Relaxed structures from a DFT study of interstitial C at the asymmetric 64° grain boundary (8 -9 1 12)/(3 2 -5 -18) in hcp Ru

They can include metastable forms and reference structures, such as a clean host or a free molecule. Learned potentials proposed many of the starting structures, and made any amorphous part.

The boundary with its guests taken out again (Ru286), relaxed in r2SCAN:
286
Lattice="10.6408 0 -0.0074 1.3638 11.6981 -0.006 0.0493 -5.5968 31.5648" pbc="T T T"
Ru 10.721 4.665 0.042
Ru 2.486 3.448 0.227
Ru 3.679 5.821 0.178
Ru 6.098 4.585 0.381
Ru 4.889 2.227 0.467
Ru 8.492 3.369 0.628
Ru 7.293 1.015 0.7
Ru 10.873 2.147 0.828
Ru 11.052 11.496 0.89
Ru 2.668 0.935 1.061
Ru 2.845 10.295 1.143
Ru 5.227 9.063 1.337
Ru 6.419 11.423 1.272
Ru 8.84 10.201 1.478
Ru 7.621 7.858 1.582
Ru 11.242 9.01 1.685
Ru 10.038 6.626 1.77
Ru 3.011 7.77 1.889
Ru 1.804 5.427 1.986
Ru 4.217 4.19 2.117
Ru 5.399 6.553 2.15
Ru 7.785 5.331 2.334
Ru 6.606 2.961 2.438
Ru 10.223 4.1 2.574
Ru 9.019 1.738 2.653
Ru 0.762 0.548 2.831
Ru 1.954 2.91 2.754
Ru 4.428 1.659 3.037
Ru 4.562 11.031 3.123
Ru 6.775 0.468 3.312
Ru 6.95 9.81 3.307
Ru 10.552 10.887 3.433
Ru 9.345 8.581 3.494
Ru 1.139 7.405 3.634
Ru 2.328 9.727 3.767
Ru 4.7 8.52 3.869
Ru 3.498 6.201 3.982
Ru 7.137 7.243 4.122
Ru 5.945 4.91 4.174
Ru 9.497 6.139 4.25
Ru 8.327 3.728 4.325
Ru 3.647 3.732 4.509
Ru 1.334 4.852 4.55
Ru 2.473 1.253 4.677
Ru 10.746 2.556 4.694
Ru 6.137 2.399 5.015
Ru 8.554 1.065 5.136
Ru 4.857 0.125 5.249
Ru 0.262 0.06 5.347
Ru 8.662 10.492 5.301
Ru 11.044 9.419 5.583
Ru 6.383 9.201 5.7
Ru 4.011 10.406 5.734
Ru 5.227 6.877 5.846
Ru 2.922 8.073 5.83
Ru 11.283 6.948 6.015
Ru 8.954 7.979 6.044
Ru 10 4.613 6.147
Ru 7.364 5.231 6.35
Ru 3.93 2.574 6.501
Ru 3.117 5.4 6.566
Ru 8.406 2.807 6.771
Ru 1.442 3.341 7.016
Ru 6.776 0.522 7.135
Ru 2.133 0.79 7.078
Ru 0.508 -1.316 7.517
Ru 7.047 7.53 7.539
Ru 6.119 3.112 7.615
Ru 10.409 1.247 7.832
Ru 6.461 10.28 7.847
Ru 0.882 5.737 8.008
Ru 5.414 5.618 8.096
Ru 4.555 8.245 8.084
Ru 10.713 8.48 8.102
Ru 4.477 0.994 8.318
Ru 8.723 -0.731 8.484
Ru 9.816 3.87 8.543
Ru 3.649 3.685 8.713
Ru 9.078 6.406 8.715
Ru 2.716 -0.99 8.841
Ru 7.975 1.892 9.08
Ru 3.098 6.244 9.101
Ru 8.387 9.024 9.183
Ru 1.952 1.705 9.37
Ru 7.357 4.479 9.44
Ru 2.359 8.758 9.518
Ru 6.345 -0.106 9.671
Ru 0.256 -0.324 9.913
Ru 1.36 4.153 9.883
Ru 6.601 7.03 9.95
Ru 5.585 2.493 10.124
Ru 11.241 6.837 10.217
Ru 5.938 9.587 10.306
Ru 10.237 2.203 10.435
Ru 4.901 5.055 10.57
Ru 10.581 9.389 10.57
Ru 3.864 0.481 10.757
Ru 9.53 4.846 10.854
Ru 4.24 7.653 10.943
Ru 8.528 0.234 11.024
Ru 3.221 3.052 11.228
Ru 8.852 7.396 11.219
Ru 2.16 -1.493 11.362
Ru 7.815 2.848 11.492
Ru 2.506 5.659 11.634
Ru 6.797 -1.738 11.669
Ru 1.481 1.067 11.865
Ru 7.14 5.404 11.919
Ru 1.811 8.236 12.042
Ru 6.109 0.849 12.12
Ru 0.773 3.655 12.317
Ru 6.439 8 12.355
Ru 10.409 -0.904 12.48
Ru 5.43 3.429 12.585
Ru 10.731 6.247 12.714
Ru 4.394 -1.139 12.76
Ru 9.705 1.668 12.931
Ru 4.728 6.022 13.007
Ru 10.052 8.814 13.125
Ru 3.711 1.435 13.233
Ru 9.025 4.254 13.372
Ru 4.046 8.579 13.431
Ru 7.99 -0.315 13.56
Ru 3.022 4.028 13.668
Ru 8.336 6.837 13.796
Ru 1.993 -0.545 13.865
Ru 7.308 2.262 14.018
Ru 2.327 6.61 14.085
Ru 6.282 -2.29 14.219
Ru 1.304 2.033 14.311
Ru 0.27 -2.52 14.509
Ru 6.616 4.855 14.452
Ru 5.595 0.277 14.655
Ru 11.255 4.625 14.745
Ru 10.223 0.044 14.945
Ru 5.927 7.427 14.878
Ru 4.903 2.861 15.102
Ru 10.561 7.201 15.167
Ru 3.879 -1.7 15.312
Ru 9.537 2.632 15.382
Ru 4.212 5.444 15.541
Ru 8.51 -1.935 15.598
Ru 3.184 0.87 15.744
Ru 8.848 5.217 15.818
Ru 7.82 0.643 16.022
Ru 3.522 8.023 15.964
Ru 2.495 3.455 16.18
Ru 8.152 7.787 16.25
Ru 1.471 -1.113 16.395
Ru 7.129 3.226 16.46
Ru 1.809 6.043 16.618
Ru 6.105 -1.339 16.684
Ru 0.777 1.463 16.817
Ru 6.437 5.811 16.907
Ru 5.416 1.233 17.11
Ru 11.762 8.608 17.053
Ru 10.728 4.055 17.251
Ru 5.749 8.378 17.343
Ru 9.705 -0.522 17.478
Ru 4.724 3.826 17.545
Ru 10.039 6.633 17.698
Ru 3.696 -0.749 17.766
Ru 9.01 2.06 17.894
Ru 4.041 6.403 18.003
Ru 7.985 -2.491 18.131
Ru 3.007 1.833 18.19
Ru 8.321 4.652 18.33
Ru 1.979 -2.726 18.437
Ru 7.304 0.066 18.555
Ru 2.327 4.42 18.631
Ru 1.301 -0.159 18.849
Ru 7.638 7.227 18.802
Ru 6.602 2.658 18.977
Ru 1.622 6.992 19.082
Ru 5.593 -1.912 19.207
Ru 11.259 2.433 19.245
Ru 5.923 5.238 19.442
Ru 10.221 -2.148 19.52
Ru 4.892 0.683 19.644
Ru 10.551 5.021 19.698
Ru 9.526 0.429 19.928
Ru 5.235 7.826 19.893
Ru 4.217 3.24 20.07
Ru 9.872 7.58 20.2
Ru 3.18 -1.309 20.344
Ru 8.811 3.035 20.334
Ru 3.504 5.854 20.539
Ru 7.792 -1.565 20.62
Ru 2.502 1.242 20.708
Ru 8.168 5.606 20.806
Ru 1.451 -3.301 20.993
Ru 7.13 1.033 20.992
Ru 1.795 3.885 21.127
Ru 6.093 -3.5 21.256
Ru 0.791 -0.749 21.345
Ru 6.446 3.595 21.438
Ru 5.431 -0.942 21.613
Ru 11.775 6.411 21.65
Ru 10.672 1.935 21.679
Ru 5.686 6.194 21.892
Ru 9.672 -2.67 22.044
Ru 4.675 1.609 22.122
Ru 10.08 4.383 22.192
Ru 3.645 -2.936 22.38
Ru 8.933 -0.157 22.461
Ru 4.057 4.196 22.482
Ru 9.315 7.078 22.722
Ru 2.954 -0.319 22.848
Ru 8.382 2.403 22.849
Ru 2.216 2.217 23.02
Ru 3.309 6.819 23.078
Ru 7.555 5.094 23.245
Ru 1.319 -2.392 23.46
Ru 7.477 -2.157 23.478
Ru 6.618 0.47 23.467
Ru 11.149 0.351 23.555
Ru 5.571 -4.192 23.716
Ru 1.623 4.841 23.73
Ru 5.913 2.976 23.948
Ru 4.985 -1.442 24.023
Ru 11.524 7.404 24.046
Ru 5.256 5.565 24.427
Ru 10.59 2.747 24.547
Ru 9.899 5.298 24.484
Ru 3.626 3.28 24.791
Ru 8.915 0.688 24.997
Ru 8.102 3.514 25.061
Ru 4.668 0.857 25.212
Ru 2.032 1.475 25.415
Ru 3.078 -1.891 25.518
Ru 0.749 -0.86 25.548
Ru 9.11 -1.986 25.733
Ru 6.805 -0.79 25.717
Ru 8.02 -4.318 25.829
Ru 5.648 -3.113 25.863
Ru 0.987 -3.332 25.98
Ru 11.77 6.028 26.215
Ru 3.37 -4.404 26.261
Ru 7.175 5.963 26.314
Ru 3.478 5.022 26.427
Ru 5.895 3.689 26.548
Ru 1.286 3.532 26.869
Ru 9.559 4.835 26.886
Ru 10.698 1.236 27.012
Ru 8.385 2.356 27.054
Ru 3.705 2.36 27.237
Ru 2.535 -0.051 27.313
Ru 4.895 -1.155 27.44
Ru 6.087 1.178 27.388
Ru 8.534 -0.113 27.581
Ru 7.332 -2.433 27.694
Ru 9.704 -3.639 27.795
Ru 10.893 -1.317 27.928
Ru 1.48 -4.8 28.129
Ru 2.687 -2.493 28.068
Ru 5.082 -3.722 28.255
Ru 5.256 5.62 28.251
Ru 7.47 -4.943 28.44
Ru 7.604 4.428 28.525
Ru 11.27 5.54 28.731
Ru 10.077 3.178 28.808
Ru 3.013 4.35 28.91
Ru 1.808 1.988 28.989
Ru 5.426 3.127 29.125
Ru 4.247 0.757 29.228
Ru 6.632 -0.465 29.413
Ru 7.815 1.898 29.445
Ru 10.228 0.661 29.576
Ru 9.02 -1.682 29.673
Ru 1.994 -0.539 29.793
Ru 0.79 -2.922 29.878
Ru 4.41 -1.771 29.98
Ru 3.192 -4.113 30.085
Ru 6.804 -2.976 30.226
Ru 5.612 -5.335 30.291
Ru 9.187 -4.207 30.419
Ru 9.364 5.153 30.502
Ru 0.98 -5.408 30.673
Ru 1.158 3.941 30.735
Ru 3.539 2.718 30.935
Ru 4.739 5.073 30.862
Ru 7.143 3.86 31.095
Ru 5.934 1.503 31.181
Ru 9.546 2.64 31.335
Ru 8.353 0.267 31.385
Ru 1.311 1.423 31.52
